Relaxed crystal structures

Cu3CdMn4O12 (Im-3), relaxed in r2SCAN:
{"group": "Im-3", "cell": {"a": 7.182}, "sites": [["Cd", "2a", 0, 0, 0], ["Cu", "6b", 0, 0.5, 0.5], ["Mn", "8c", 0.25, 0.25, 0.25], ["O", "24g", 0, 0.182, 0.3031]]}

CaCu3Mn4O12 (Im-3), relaxed in PBE+U:
{"group": "Im-3", "cell": {"a": 7.401}, "sites": [["Ca", "2a", 0, 0, 0], ["Cu", "6b", 0, 0.5, 0.5], ["Mn", "8c", 0.25, 0.25, 0.25], ["O", "24g", 0, 0.1709, 0.3102]]}
